Relaxed crystal structures

MoAl35As18P18 (Pm), relaxed in r2SCANh:
{"group": "Pm", "cell": {"a": 11.824, "b": 11.806, "c": 11.856, "beta": 109.73}, "sites": [["Mo", "1a", 0, 0, 0], ["Al", "1a", 0.0124, 0, 0.3341], ["Al", "1a", 0.0143, 0, 0.6606], ["Al", "1a", 0.5115, 0, 0.1618], ["Al", "1a", 0.5121, 0, 0.495], ["Al", "1a", 0.5134, 0, 0.8284], ["Al", "1b", 0.2688, 0.5, 0.248], ["Al", "1b", 0.2705, 0.5, 0.5813], ["Al", "1b", 0.2704, 0.5, 0.9139], ["Al", "1b", 0.7701, 0.5, 0.4142], ["Al", "1b", 0.7706, 0.5, 0.0813], ["Al", "1b", 0.7708, 0.5, 0.7473], ["Al", "2c", 0.0118, 0.3324, 0.9948], ["Al", "2c", 0.0119, 0.3331, 0.3288], ["Al", "2c", 0.0125, 0.3332, 0.6615], ["Al", "2c", 0.2691, 0.166, 0.247], ["Al", "2c", 0.2713, 0.1671, 0.5807], ["Al", "2c", 0.2722, 0.1667, 0.9126], ["Al", "2c", 0.5104, 0.3343, 0.162], ["Al", "2c", 0.5118, 0.3334, 0.4948], ["Al", "2c", 0.5133, 0.3335, 0.8284], ["Al", "2c", 0.7674, 0.1687, 0.0832], ["Al", "2c", 0.7699, 0.1668, 0.415], ["Al", "2c", 0.7716, 0.1663, 0.7481], ["As", "1b", 0.1414, 0.5, 0.0377], ["As", "1b", 0.1408, 0.5, 0.3718], ["As", "1b", 0.1415, 0.5, 0.7044], ["As", "1b", 0.6411, 0.5, 0.2045], ["As", "1b", 0.6413, 0.5, 0.5374], ["As", "1b", 0.6427, 0.5, 0.8712], ["As", "2c", 0.1414, 0.1666, 0.3714], ["As", "2c", 0.1424, 0.1642, 0.0347], ["As", "2c", 0.1425, 0.167, 0.7036], ["As", "2c", 0.6388, 0.168, 0.2061], ["As", "2c", 0.6413, 0.1667, 0.5385], ["As", "2c", 0.6428, 0.1666, 0.872], ["P", "1a", 0.391, 0, 0.288], ["P", "1a", 0.392, 0, 0.6214], ["P", "1a", 0.3928, 0, 0.9542], ["P", "1a", 0.8824, 0, 0.1339], ["P", "1a", 0.8905, 0, 0.4566], ["P", "1a", 0.8955, 0, 0.7855], ["P", "2c", 0.3897, 0.3334, 0.2878], ["P", "2c", 0.3921, 0.3337, 0.6215], ["P", "2c", 0.3923, 0.3339, 0.9542], ["P", "2c", 0.8912, 0.3333, 0.4547], ["P", "2c", 0.8915, 0.3332, 0.1217], ["P", "2c", 0.8919, 0.3333, 0.7877]]}

Al35GeAs18P18 (Pm), relaxed in r2SCANh:
{"group": "Pm", "cell": {"a": 11.809, "b": 11.798, "c": 11.823, "beta": 109.49}, "sites": [["Al", "1a", 0, 0, 0], ["Al", "1a", 0.0004, 0, 0.3331], ["Al", "1a", 0.0004, 0, 0.6675], ["Al", "1a", 0.5005, 0, 0.1671], ["Al", "1a", 0.501, 0, 0.5001], ["Al", "1a", 0.5011, 0, 0.834], ["Al", "1b", 0.2576, 0.5, 0.251], ["Al", "1b", 0.2578, 0.5, 0.9209], ["Al", "1b", 0.7587, 0.5, 0.0858], ["Al", "1b", 0.7586, 0.5, 0.4197], ["Al", "1b", 0.7587, 0.5, 0.7533], ["Al", "2c", 0.2589, 0.1664, 0.2525], ["Al", "2c", 0.2591, 0.1664, 0.9203], ["Al", "2c", 0.2613, 0.1653, 0.5872], ["Al", "2c", 0.5004, 0.3321, 0.5003], ["Al", "2c", 0.5001, 0.3333, 0.1668], ["Al", "2c", 0.5006, 0.332, 0.8335], ["Al", "2c", 0.7592, 0.1667, 0.0864], ["Al", "2c", 0.7594, 0.1669, 0.42], ["Al", "2c", 0.7592, 0.1666, 0.7531], ["Al", "2c", 0.9995, 0.3343, 0.3313], ["Al", "2c", 0.9996, 0.3331, 0.9999], ["Al", "2c", 0.9996, 0.3343, 0.6686], ["Ge", "1b", 0.2597, 0.5, 0.5867], ["As", "1a", 0.1294, 0, 0.2096], ["As", "1a", 0.129, 0, 0.5431], ["As", "1a", 0.1296, 0, 0.8769], ["As", "1a", 0.6299, 0, 0.0437], ["As", "1a", 0.6301, 0, 0.3767], ["As", "1a", 0.6297, 0, 0.7097], ["As", "2c", 0.1289, 0.3322, 0.543], ["As", "2c", 0.1294, 0.3331, 0.2094], ["As", "2c", 0.1297, 0.3331, 0.8771], ["As", "2c", 0.6292, 0.3333, 0.7097], ["As", "2c", 0.6292, 0.3335, 0.0432], ["As", "2c", 0.6292, 0.3335, 0.3765], ["P", "1b", 0.3791, 0.5, 0.4579], ["P", "1b", 0.3793, 0.5, 0.795], ["P", "1b", 0.3799, 0.5, 0.1268], ["P", "1b", 0.8786, 0.5, 0.2929], ["P", "1b", 0.8788, 0.5, 0.6265], ["P", "1b", 0.8794, 0.5, 0.9597], ["P", "2c", 0.3794, 0.1663, 0.4594], ["P", "2c", 0.3795, 0.1663, 0.7937], ["P", "2c", 0.3797, 0.1666, 0.1267], ["P", "2c", 0.8792, 0.1666, 0.9597], ["P", "2c", 0.88, 0.1669, 0.2937], ["P", "2c", 0.8801, 0.1669, 0.6266]]}

TiAl35As18P18 (Pm), relaxed in r2SCANh:
{"group": "Pm", "cell": {"a": 11.83, "b": 11.81, "c": 11.838, "beta": 109.47}, "sites": [["Ti", "1a", 0, 0, 0], ["Al", "1a", 0.1659, 0, 0.496], ["Al", "1a", 0.3334, 0, 0.9967], ["Al", "1a", 0.4989, 0, 0.4968], ["Al", "1a", 0.6647, 0, 0.9969], ["Al", "1a", 0.8323, 0, 0.4969], ["Al", "1b", 0.08, 0.5, 0.7388], ["Al", "1b", 0.2456, 0.5, 0.2371], ["Al", "1b", 0.413, 0.5, 0.7389], ["Al", "1b", 0.5795, 0.5, 0.2385], ["Al", "1b", 0.7464, 0.5, 0.7398], ["Al", "1b", 0.9128, 0.5, 0.2379], ["Al", "2c", 0.0802, 0.1674, 0.7364], ["Al", "2c", 0.166, 0.3339, 0.496], ["Al", "2c", 0.2486, 0.1677, 0.2404], ["Al", "2c", 0.3324, 0.3331, 0.9964], ["Al", "2c", 0.413, 0.1667, 0.7386], ["Al", "2c", 0.4989, 0.3345, 0.4968], ["Al", "2c", 0.5798, 0.1669, 0.2391], ["Al", "2c", 0.6655, 0.3331, 0.9967], ["Al", "2c", 0.7444, 0.1674, 0.7367], ["Al", "2c", 0.8322, 0.3343, 0.4973], ["Al", "2c", 0.9123, 0.1678, 0.2408], ["Al", "2c", 0.9988, 0.3324, 0.9963], ["As", "1b", 0.1225, 0.5, 0.3662], ["As", "1b", 0.2894, 0.5, 0.8677], ["As", "1b", 0.4549, 0.5, 0.3663], ["As", "1b", 0.6224, 0.5, 0.8681], ["As", "1b", 0.7891, 0.5, 0.3669], ["As", "1b", 0.9562, 0.5, 0.8678], ["As", "2c", 0.1228, 0.167, 0.3673], ["As", "2c", 0.2891, 0.1666, 0.8672], ["As", "2c", 0.4573, 0.1675, 0.3691], ["As", "2c", 0.6225, 0.1666, 0.8673], ["As", "2c", 0.7888, 0.1675, 0.3691], ["As", "2c", 0.9543, 0.1677, 0.8624], ["P", "1a", 0.0395, 0, 0.6164], ["P", "1a", 0.213, 0, 0.1227], ["P", "1a", 0.3725, 0, 0.6174], ["P", "1a", 0.5394, 0, 0.118], ["P", "1a", 0.7054, 0, 0.617], ["P", "1a", 0.869, 0, 0.123], ["P", "2c", 0.0396, 0.3343, 0.6164], ["P", "2c", 0.2057, 0.3328, 0.1169], ["P", "2c", 0.3726, 0.3336, 0.6176], ["P", "2c", 0.5392, 0.3332, 0.1175], ["P", "2c", 0.7053, 0.3347, 0.6173], ["P", "2c", 0.8725, 0.3329, 0.1172]]}

CrAl35As18P18 (Pm), relaxed in r2SCANh:
{"group": "Pm", "cell": {"a": 11.787, "b": 11.798, "c": 11.867, "beta": 109.64}, "sites": [["Cr", "1a", 0, 0, 0], ["Al", "1a", 0.0151, 0, 0.343], ["Al", "1a", 0.0152, 0, 0.6666], ["Al", "1a", 0.5134, 0, 0.1706], ["Al", "1a", 0.5137, 0, 0.5041], ["Al", "1a", 0.5152, 0, 0.838], ["Al", "1b", 0.2715, 0.5, 0.2568], ["Al", "1b", 0.272, 0.5, 0.9233], ["Al", "1b", 0.2727, 0.5, 0.591], ["Al", "1b", 0.7714, 0.5, 0.4233], ["Al", "1b", 0.7713, 0.5, 0.7566], ["Al", "1b", 0.772, 0.5, 0.0909], ["Al", "2c", 0.0131, 0.3322, 0.0039], ["Al", "2c", 0.0143, 0.3333, 0.3382], ["Al", "2c", 0.0139, 0.3334, 0.6706], ["Al", "2c", 0.27, 0.1654, 0.2561], ["Al", "2c", 0.2705, 0.1655, 0.9228], ["Al", "2c", 0.2734, 0.1672, 0.5909], ["Al", "2c", 0.5128, 0.3332, 0.1705], ["Al", "2c", 0.5132, 0.3332, 0.5035], ["Al", "2c", 0.5149, 0.3325, 0.8385], ["Al", "2c", 0.7715, 0.1669, 0.4234], ["Al", "2c", 0.7732, 0.1662, 0.0923], ["Al", "2c", 0.7732, 0.1662, 0.7561], ["As", "1b", 0.1432, 0.5, 0.0471], ["As", "1b", 0.1434, 0.5, 0.7139], ["As", "1b", 0.1439, 0.5, 0.3814], ["As", "1b", 0.6424, 0.5, 0.2138], ["As", "1b", 0.6426, 0.5, 0.5468], ["As", "1b", 0.6435, 0.5, 0.8815], ["As", "2c", 0.1405, 0.1618, 0.0459], ["As", "2c", 0.144, 0.1669, 0.3821], ["As", "2c", 0.1438, 0.167, 0.7131], ["As", "2c", 0.6426, 0.1669, 0.214], ["As", "2c", 0.6428, 0.1668, 0.547], ["As", "2c", 0.6458, 0.1661, 0.8817], ["P", "1a", 0.3931, 0, 0.2972], ["P", "1a", 0.3942, 0, 0.6313], ["P", "1a", 0.3937, 0, 0.9636], ["P", "1a", 0.8919, 0, 0.4637], ["P", "1a", 0.8956, 0, 0.1404], ["P", "1a", 0.8961, 0, 0.7901], ["P", "2c", 0.3918, 0.3326, 0.2963], ["P", "2c", 0.3925, 0.3326, 0.9638], ["P", "2c", 0.3945, 0.3336, 0.6316], ["P", "2c", 0.8931, 0.3335, 0.4639], ["P", "2c", 0.8932, 0.3336, 0.797], ["P", "2c", 0.8937, 0.3335, 0.1314]]}

GaAl35As18P18 (Pm), relaxed in r2SCANh:
{"group": "Pm", "cell": {"a": 11.809, "b": 11.8, "c": 11.817, "beta": 109.42}, "sites": [["Ga", "1a", 0, 0, 0], ["Al", "1a", 0.1665, 0, 0.4997], ["Al", "1a", 0.333, 0, 0.9997], ["Al", "1a", 0.4999, 0, 0.4997], ["Al", "1a", 0.6667, 0, 0.9996], ["Al", "1a", 0.8332, 0, 0.4997], ["Al", "1b", 0.0859, 0.5, 0.7577], ["Al", "1b", 0.2525, 0.5, 0.2578], ["Al", "1b", 0.4192, 0.5, 0.7578], ["Al", "1b", 0.5859, 0.5, 0.2578], ["Al", "1b", 0.7526, 0.5, 0.7577], ["Al", "1b", 0.9192, 0.5, 0.2578], ["Al", "2c", 0.0858, 0.1666, 0.7579], ["Al", "2c", 0.1665, 0.3333, 0.4997], ["Al", "2c", 0.2527, 0.1665, 0.2577], ["Al", "2c", 0.3332, 0.3334, 0.9997], ["Al", "2c", 0.4192, 0.1666, 0.7578], ["Al", "2c", 0.4999, 0.3333, 0.4997], ["Al", "2c", 0.5859, 0.1666, 0.2577], ["Al", "2c", 0.6666, 0.3333, 0.9996], ["Al", "2c", 0.7528, 0.1666, 0.7579], ["Al", "2c", 0.8332, 0.3333, 0.4996], ["Al", "2c", 0.9191, 0.1665, 0.2577], ["Al", "2c", 0.9998, 0.3333, 0.9994], ["As", "1b", 0.0428, 0.5, 0.1287], ["As", "1b", 0.2096, 0.5, 0.6287], ["As", "1b", 0.3762, 0.5, 0.1288], ["As", "1b", 0.5429, 0.5, 0.6287], ["As", "1b", 0.7095, 0.5, 0.1287], ["As", "1b", 0.8762, 0.5, 0.6286], ["As", "2c", 0.0429, 0.167, 0.1288], ["As", "2c", 0.2095, 0.1666, 0.6289], ["As", "2c", 0.3762, 0.1667, 0.1287], ["As", "2c", 0.543, 0.1666, 0.6288], ["As", "2c", 0.7095, 0.1667, 0.1287], ["As", "2c", 0.8762, 0.1667, 0.6287], ["P", "1a", 0.126, 0, 0.8788], ["P", "1a", 0.2929, 0, 0.3788], ["P", "1a", 0.4595, 0, 0.8788], ["P", "1a", 0.6262, 0, 0.3787], ["P", "1a", 0.7931, 0, 0.8788], ["P", "1a", 0.9595, 0, 0.3787], ["P", "2c", 0.1262, 0.3334, 0.8787], ["P", "2c", 0.2928, 0.3333, 0.3787], ["P", "2c", 0.4596, 0.3333, 0.8787], ["P", "2c", 0.6262, 0.3333, 0.3787], ["P", "2c", 0.7929, 0.3333, 0.8786], ["P", "2c", 0.9596, 0.3333, 0.3786]]}

VAl35As18P18 (Pm), relaxed in r2SCANh:
{"group": "Pm", "cell": {"a": 11.814, "b": 11.814, "c": 11.827, "beta": 109.5}, "sites": [["V", "1a", 0, 0, 0], ["Al", "1a", 0.0028, 0, 0.3351], ["Al", "1a", 0.0028, 0, 0.6668], ["Al", "1a", 0.5027, 0, 0.1676], ["Al", "1a", 0.5026, 0, 0.5011], ["Al", "1a", 0.503, 0, 0.8343], ["Al", "1b", 0.2603, 0.5, 0.2536], ["Al", "1b", 0.2607, 0.5, 0.587], ["Al", "1b", 0.2606, 0.5, 0.9202], ["Al", "1b", 0.7608, 0.5, 0.0872], ["Al", "1b", 0.7607, 0.5, 0.4204], ["Al", "1b", 0.761, 0.5, 0.7538], ["Al", "2c", 0.0025, 0.3332, 0.001], ["Al", "2c", 0.0027, 0.3332, 0.3344], ["Al", "2c", 0.0027, 0.3333, 0.6676], ["Al", "2c", 0.2612, 0.1667, 0.2543], ["Al", "2c", 0.2609, 0.1668, 0.5871], ["Al", "2c", 0.2613, 0.1667, 0.9201], ["Al", "2c", 0.5023, 0.3336, 0.1676], ["Al", "2c", 0.5029, 0.3334, 0.8343], ["Al", "2c", 0.5026, 0.3337, 0.501], ["Al", "2c", 0.7601, 0.1671, 0.0873], ["Al", "2c", 0.7602, 0.1671, 0.7529], ["Al", "2c", 0.7606, 0.1668, 0.4203], ["As", "1b", 0.1318, 0.5, 0.044], ["As", "1b", 0.1317, 0.5, 0.3775], ["As", "1b", 0.1318, 0.5, 0.7107], ["As", "1b", 0.6318, 0.5, 0.2108], ["As", "1b", 0.6321, 0.5, 0.5443], ["As", "1b", 0.6322, 0.5, 0.8776], ["As", "2c", 0.132, 0.1667, 0.3776], ["As", "2c", 0.132, 0.1667, 0.7107], ["As", "2c", 0.1326, 0.1665, 0.0443], ["As", "2c", 0.6313, 0.167, 0.2109], ["As", "2c", 0.6312, 0.1669, 0.5435], ["As", "2c", 0.632, 0.1668, 0.8773], ["P", "1a", 0.3821, 0, 0.2942], ["P", "1a", 0.3819, 0, 0.6274], ["P", "1a", 0.3823, 0, 0.9606], ["P", "1a", 0.8804, 0, 0.1294], ["P", "1a", 0.8803, 0, 0.791], ["P", "1a", 0.8816, 0, 0.4606], ["P", "2c", 0.3819, 0.3335, 0.6275], ["P", "2c", 0.3817, 0.3336, 0.2941], ["P", "2c", 0.382, 0.3336, 0.9606], ["P", "2c", 0.8818, 0.3333, 0.1275], ["P", "2c", 0.8818, 0.3333, 0.4607], ["P", "2c", 0.8819, 0.3333, 0.7941]]}

WAl35As18P18 (Pm), relaxed in r2SCANh:
{"group": "Pm", "cell": {"a": 11.814, "b": 11.803, "c": 11.837, "beta": 109.43}, "sites": [["W", "1a", 0, 0, 0], ["Al", "1a", 0.1645, 0, 0.4973], ["Al", "1a", 0.3323, 0, 0.9971], ["Al", "1a", 0.4977, 0, 0.4982], ["Al", "1a", 0.6641, 0, 0.9976], ["Al", "1a", 0.8311, 0, 0.4983], ["Al", "1b", 0.0786, 0.5, 0.74], ["Al", "1b", 0.2454, 0.5, 0.2397], ["Al", "1b", 0.4116, 0.5, 0.7398], ["Al", "1b", 0.5786, 0.5, 0.2401], ["Al", "1b", 0.7446, 0.5, 0.7404], ["Al", "1b", 0.9117, 0.5, 0.24], ["Al", "2c", 0.0793, 0.167, 0.7385], ["Al", "2c", 0.1645, 0.3334, 0.4975], ["Al", "2c", 0.2459, 0.1677, 0.2408], ["Al", "2c", 0.3313, 0.3334, 0.9979], ["Al", "2c", 0.4118, 0.1668, 0.7398], ["Al", "2c", 0.4978, 0.3336, 0.4981], ["Al", "2c", 0.5786, 0.1668, 0.2403], ["Al", "2c", 0.6643, 0.3333, 0.9981], ["Al", "2c", 0.7435, 0.1671, 0.739], ["Al", "2c", 0.8311, 0.3336, 0.4982], ["Al", "2c", 0.9109, 0.167, 0.2403], ["Al", "2c", 0.998, 0.3339, 0.9994], ["As", "1b", 0.1216, 0.5, 0.3684], ["As", "1b", 0.2882, 0.5, 0.8689], ["As", "1b", 0.4549, 0.5, 0.3689], ["As", "1b", 0.6211, 0.5, 0.8692], ["As", "1b", 0.7882, 0.5, 0.369], ["As", "1b", 0.9545, 0.5, 0.8687], ["As", "2c", 0.1212, 0.1669, 0.3687], ["As", "2c", 0.2884, 0.1669, 0.8688], ["As", "2c", 0.4553, 0.1668, 0.3696], ["As", "2c", 0.6213, 0.1668, 0.8691], ["As", "2c", 0.7879, 0.1669, 0.3699], ["As", "2c", 0.9547, 0.1667, 0.8682], ["P", "1a", 0.0383, 0, 0.6182], ["P", "1a", 0.206, 0, 0.1195], ["P", "1a", 0.3714, 0, 0.6189], ["P", "1a", 0.5388, 0, 0.1195], ["P", "1a", 0.7045, 0, 0.6189], ["P", "1a", 0.8723, 0, 0.1186], ["P", "2c", 0.0383, 0.3339, 0.6184], ["P", "2c", 0.2051, 0.3335, 0.1188], ["P", "2c", 0.3714, 0.3334, 0.6188], ["P", "2c", 0.5381, 0.3333, 0.1191], ["P", "2c", 0.7045, 0.334, 0.6188], ["P", "2c", 0.8711, 0.3335, 0.1191]]}

Al35SiAs18P18 (Pm), relaxed in r2SCANh:
{"group": "Pm", "cell": {"a": 11.774, "b": 11.804, "c": 11.809, "beta": 109.51}, "sites": [["Al", "1a", 0, 0, 0], ["Al", "1a", 0.0009, 0, 0.3334], ["Al", "1a", 0.002, 0, 0.6671], ["Al", "1a", 0.4983, 0, 0.1659], ["Al", "1a", 0.4993, 0, 0.8332], ["Al", "1a", 0.4999, 0, 0.4997], ["Al", "1b", 0.257, 0.5, 0.2525], ["Al", "1b", 0.2574, 0.5, 0.9183], ["Al", "1b", 0.2585, 0.5, 0.5863], ["Al", "1b", 0.7562, 0.5, 0.0851], ["Al", "1b", 0.7566, 0.5, 0.7523], ["Al", "2c", 0.2575, 0.1678, 0.2529], ["Al", "2c", 0.2581, 0.1679, 0.9192], ["Al", "2c", 0.2597, 0.1671, 0.5859], ["Al", "2c", 0.4992, 0.3334, 0.8329], ["Al", "2c", 0.4996, 0.3353, 0.1651], ["Al", "2c", 0.5004, 0.3351, 0.5013], ["Al", "2c", 0.7579, 0.1661, 0.0856], ["Al", "2c", 0.7584, 0.1661, 0.753], ["Al", "2c", 0.7609, 0.1655, 0.4201], ["Al", "2c", 0.9985, 0.3323, 0.3345], ["Al", "2c", 0.9985, 0.3335, 0.9993], ["Al", "2c", 0.9987, 0.3321, 0.6643], ["Si", "1b", 0.7585, 0.5, 0.4193], ["As", "1a", 0.1297, 0, 0.2096], ["As", "1a", 0.1302, 0, 0.8773], ["As", "1a", 0.1307, 0, 0.5427], ["As", "1a", 0.6281, 0, 0.0429], ["As", "1a", 0.6285, 0, 0.3756], ["As", "1a", 0.6286, 0, 0.7094], ["As", "2c", 0.1266, 0.3343, 0.2096], ["As", "2c", 0.1268, 0.3343, 0.8747], ["As", "2c", 0.1294, 0.3333, 0.5428], ["As", "2c", 0.6289, 0.333, 0.0425], ["As", "2c", 0.6293, 0.333, 0.71], ["As", "2c", 0.633, 0.3369, 0.3773], ["P", "1b", 0.3775, 0.5, 0.1258], ["P", "1b", 0.3785, 0.5, 0.4591], ["P", "1b", 0.3788, 0.5, 0.7928], ["P", "1b", 0.8741, 0.5, 0.2963], ["P", "1b", 0.8743, 0.5, 0.6194], ["P", "1b", 0.8781, 0.5, 0.9593], ["P", "2c", 0.3789, 0.1669, 0.7929], ["P", "2c", 0.3792, 0.1683, 0.1272], ["P", "2c", 0.3807, 0.1678, 0.4589], ["P", "2c", 0.8789, 0.166, 0.2924], ["P", "2c", 0.8793, 0.1657, 0.6265], ["P", "2c", 0.8788, 0.1664, 0.9596]]}
